Relaxed point defects in HgZn3Te4 (Pmn21)

Each is one defect in a periodic cell, named by the atoms that it adds and removes. Nearby atoms may have rearranged, and its site needn't be the most stable one. Unless it was free, the lattice is the bulk crystal's, which may come from another functional.

One interstitial Au atom (AuHg6Te24Zn18, charge +1), loosely relaxed in r2SCAN+rVV10:
49
Lattice="0 7.551 -7.1916 8.721 0 -7.1916 -8.721 -7.551 -7.1916" pbc="T T T"
Te 0.065 1.024 -18.779
Zn 2.28 2.541 -18.008
Zn 0.008 -1.547 -17.861
Te 2.315 2.553 -15.379
Te 0.006 -1.409 -15.283
Te -4.362 -1.246 -15.161
Zn -4.38 1.278 -14.454
Hg -0.006 -6.354 -14.4
Zn 2.181 -2.557 -14.378
Zn -2.202 -2.537 -14.382
Hg 0.01 1.278 -14.382
Zn 4.383 1.308 -14.372
Zn 6.575 4.989 -14.406
Te -4.342 -6.147 -11.784
Te -6.631 -2.59 -11.819
Te -2.267 -2.374 -11.756
Te 2.302 -2.356 -11.764
Te -4.318 1.437 -11.819
Te 4.389 1.435 -11.753
Te 2.118 5.014 -11.808
Te 6.634 4.98 -11.771
Te 0.034 1.308 -11.581
Au 0.022 -3.809 -11.395
Zn -2.203 -5.062 -10.817
Zn -6.499 -5.016 -10.795
Zn 0.011 -1.179 -10.815
Zn -2.147 2.558 -10.798
Zn 2.212 2.58 -10.806
Zn 6.579 2.553 -10.789
Hg 4.375 6.325 -10.759
Hg 4.719 -1.082 -10.574
Hg -4.673 -1.042 -10.606
Te -6.45 -4.986 -8.17
Te -2.279 -5.001 -8.197
Te 0.016 -1.365 -8.193
Te -2.262 2.557 -8.182
Te 2.283 2.552 -8.182
Te 6.464 2.572 -8.156
Te 0.002 6.127 -8.221
Te -4.354 -1.233 -7.888
Te 4.384 -1.242 -7.858
Zn -2.15 -2.541 -7.281
Zn 2.172 5.014 -7.276
Zn 2.155 -2.546 -7.245
Zn 4.364 1.317 -7.216
Hg 0.001 1.261 -7.135
Te -2.029 -2.572 -4.637
Te 0.035 1.255 -4.342
Zn 0.042 -1.289 -3.655

One interstitial Au atom (AuHg6Te24Zn18, charge -1), relaxed in r2SCAN+rVV10:
49
Lattice="0 7.551 -7.1916 8.721 0 -7.1916 -8.721 -7.551 -7.1916" pbc="T T T"
Te 0.045 1.135 -18.746
Zn 0.064 -1.423 -18.025
Zn 2.078 2.593 -17.958
Te -0.023 -1.495 -15.382
Te 2.255 2.474 -15.336
Te -4.37 -1.324 -15.115
Zn -4.383 1.244 -14.546
Zn 2.093 -2.682 -14.398
Zn -2.176 -2.626 -14.362
Zn 4.314 1.136 -14.397
Zn 6.519 4.919 -14.415
Hg -0.023 -6.381 -14.344
Hg -0.05 1.139 -14.35
Te -4.378 2.001 -12.022
Te -4.356 -6.246 -11.783
Te -6.546 -2.582 -11.756
Te -2.229 -2.611 -11.767
Te 4.332 1.312 -11.768
Te 6.666 4.913 -11.78
Te 2.122 4.957 -11.772
Te 1.789 -2.489 -11.656
Te -0.047 1.235 -11.541
Zn -2.137 -5.071 -10.928
Zn -6.519 -5.022 -10.907
Hg -4.37 -0.626 -10.948
Zn 2.167 2.492 -10.817
Zn 6.501 2.476 -10.801
Zn -2.122 2.634 -10.771
Hg 4.296 -1.36 -10.746
Zn -0.277 -1.267 -10.716
Hg 4.419 6.226 -10.716
Te -6.517 -5.113 -8.292
Te -2.244 -5.088 -8.297
Te -2.333 2.478 -8.167
Te 2.243 2.489 -8.181
Te 6.41 2.481 -8.17
Te -0.056 -1.436 -8.115
Te -4.405 -1.304 -8.134
Te 0.005 6.071 -8.12
Te 4.334 -1.33 -7.943
Zn -2.186 -2.664 -7.213
Zn 2.13 -2.615 -7.218
Zn 4.314 1.213 -7.207
Hg -0.058 1.207 -7.122
Zn 2.153 4.919 -7.146
Au -4.402 -3.073 -5.989
Te -1.884 -2.461 -4.48
Te 0.007 1.248 -4.339
Zn 0.172 -1.224 -3.519

One interstitial Au atom (AuHg6Te24Zn18, charge -3), loosely relaxed in r2SCAN+rVV10:
49
Lattice="0 7.551 -7.1916 8.721 0 -7.1916 -8.721 -7.551 -7.1916" pbc="T T T"
Zn 0.012 -1.458 -18.065
Te -0.154 1.172 -17.986
Zn 2.089 2.68 -17.992
Te -0.03 -1.293 -15.418
Te 2.35 2.617 -15.323
Te -4.193 -1.37 -15.145
Zn -4.605 1.151 -14.476
Zn 4.388 1.196 -14.457
Zn 6.56 4.946 -14.501
Hg -0.076 1.454 -14.426
Zn -1.342 -3.179 -14.203
Zn 1.474 -3.055 -14.226
Hg -7.175 0.421 -13.553
Au 0.129 -4.693 -12.84
Te -6.602 -2.476 -11.975
Te -4.248 -6.106 -11.945
Te 4.369 1.529 -11.854
Te 6.6 5.006 -11.852
Te -2.179 -2.426 -11.759
Te -4.43 1.566 -11.822
Te 2.121 5.083 -11.797
Te 2.175 -2.374 -11.72
Te -0.022 1.307 -11.582
Zn -6.422 -4.921 -11.12
Zn -2.214 2.644 -10.883
Zn 2.166 2.601 -10.872
Zn -0.015 -1.262 -10.823
Zn 6.567 2.589 -10.831
Zn -2.295 -4.831 -10.694
Hg -4.416 -1.052 -10.69
Hg 4.408 -1.045 -10.709
Hg 4.39 6.458 -10.678
Te -6.357 -4.946 -8.581
Te 6.735 2.211 -8.299
Te -2.276 2.509 -8.253
Te 2.34 2.566 -8.255
Te -0.089 6.125 -8.319
Te -0.048 -1.426 -8.195
Te -2.471 -4.914 -8.049
Te -4.603 -1.291 -7.923
Te 4.372 -1.23 -7.927
Zn 2.164 5.129 -7.454
Zn 4.503 1.369 -7.392
Zn -2.359 -2.412 -7.263
Hg 0.055 1.249 -7.253
Zn 2.177 -2.489 -7.224
Te -2.107 -2.443 -4.642
Te 0.042 1.298 -4.486
Zn 0 -1.249 -3.692

One interstitial Au atom (AuHg6Te24Zn18, charge -2, atomic moments summing to 0.6 μB), relaxed in r2SCAN+rVV10:
49
Lattice="0 7.551 -7.1916 8.721 0 -7.1916 -8.721 -7.551 -7.1916" pbc="T T T"
Te -0.139 1.43 -18.675
Zn 0 -1.16 -18.093
Zn 2.118 2.588 -17.974
Te -0.021 -1.268 -15.45
Te 2.314 2.584 -15.342
Te -4.171 -1.399 -15.107
Zn -1.875 -2.844 -14.405
Zn 2.009 -2.538 -14.413
Zn -4.442 1.155 -14.362
Zn 4.372 1.278 -14.385
Hg -0.03 1.356 -14.37
Zn 6.547 4.972 -14.444
Au 0.182 -4.656 -13.917
Hg -6.972 0.266 -13.603
Te -4.357 -6.113 -11.792
Te -6.678 -2.537 -11.842
Te -2.127 -2.468 -11.789
Te 2.037 -2.497 -11.781
Te 4.355 1.485 -11.777
Te 2.115 5.047 -11.771
Te 6.656 5.026 -11.798
Te -4.36 1.517 -11.736
Te -0.001 1.301 -11.535
Zn -6.592 -4.989 -10.948
Zn -0.039 -1.249 -10.791
Zn -2.178 2.626 -10.795
Zn 2.181 2.593 -10.798
Zn 6.547 2.592 -10.813
Zn -2.291 -4.856 -10.698
Hg -4.407 -1.179 -10.747
Hg 4.259 -1.161 -10.724
Hg 4.413 6.356 -10.683
Te -6.285 -4.862 -8.374
Te -0.076 6.105 -8.271
Te -0.054 -1.429 -8.167
Te 6.578 2.295 -8.233
Te -2.269 2.526 -8.168
Te 2.326 2.545 -8.176
Te -2.372 -4.973 -8.095
Te 4.349 -1.265 -7.906
Te -4.452 -1.221 -7.92
Zn 2.155 5.062 -7.313
Zn -2.291 -2.509 -7.195
Zn 2.155 -2.523 -7.205
Hg 0.045 1.24 -7.183
Zn 4.411 1.284 -7.232
Te -2.142 -2.489 -4.584
Te -0.028 1.225 -4.396
Zn -0.016 -1.334 -3.644

One interstitial Au atom (AuHg6Te24Zn18, atomic moments summing to 0.6 μB), relaxed in r2SCAN+rVV10:
49
Lattice="0 7.551 -7.1916 8.721 0 -7.1916 -8.721 -7.551 -7.1916" pbc="T T T"
Te -0.018 1.178 -18.752
Zn -0.001 -1.359 -18.019
Zn 2.074 2.541 -17.953
Te -0.012 -1.476 -15.386
Te 2.255 2.478 -15.336
Te -4.371 -1.304 -15.134
Zn -4.38 1.256 -14.517
Hg -0.051 -6.393 -14.356
Zn 2.108 -2.676 -14.433
Zn -2.184 -2.593 -14.393
Zn 4.323 1.173 -14.382
Zn 6.502 4.927 -14.419
Hg -0.031 1.142 -14.349
Te -4.383 1.747 -11.915
Te -4.37 -6.205 -11.787
Te -2.152 -2.572 -11.774
Te -6.621 -2.547 -11.797
Te 4.345 1.323 -11.762
Te 6.638 4.929 -11.784
Te 2.11 4.964 -11.77
Te 1.853 -2.548 -11.696
Te -0.009 1.241 -11.55
Hg -4.383 -0.93 -10.968
Zn -6.511 -4.986 -10.877
Zn -2.191 -5.033 -10.877
Zn 2.189 2.504 -10.808
Zn 6.512 2.493 -10.798
Zn -2.121 2.576 -10.773
Hg 4.321 -1.32 -10.719
Zn -0.184 -1.23 -10.72
Hg 4.398 6.263 -10.737
Te -6.51 -5.108 -8.262
Te -2.248 -5.08 -8.257
Te -2.323 2.484 -8.169
Te 2.247 2.498 -8.181
Te 6.411 2.51 -8.17
Te -0.021 6.075 -8.159
Te -0.038 -1.438 -8.121
Te -4.394 -1.288 -8.1
Te 4.325 -1.313 -7.933
Zn -2.184 -2.646 -7.227
Zn 2.137 -2.614 -7.21
Zn 4.32 1.235 -7.213
Zn 2.152 4.948 -7.214
Hg -0.047 1.212 -7.142
Au -4.396 -3.127 -5.898
Te -1.912 -2.52 -4.503
Te 0.016 1.281 -4.358
Zn 0.15 -1.196 -3.561
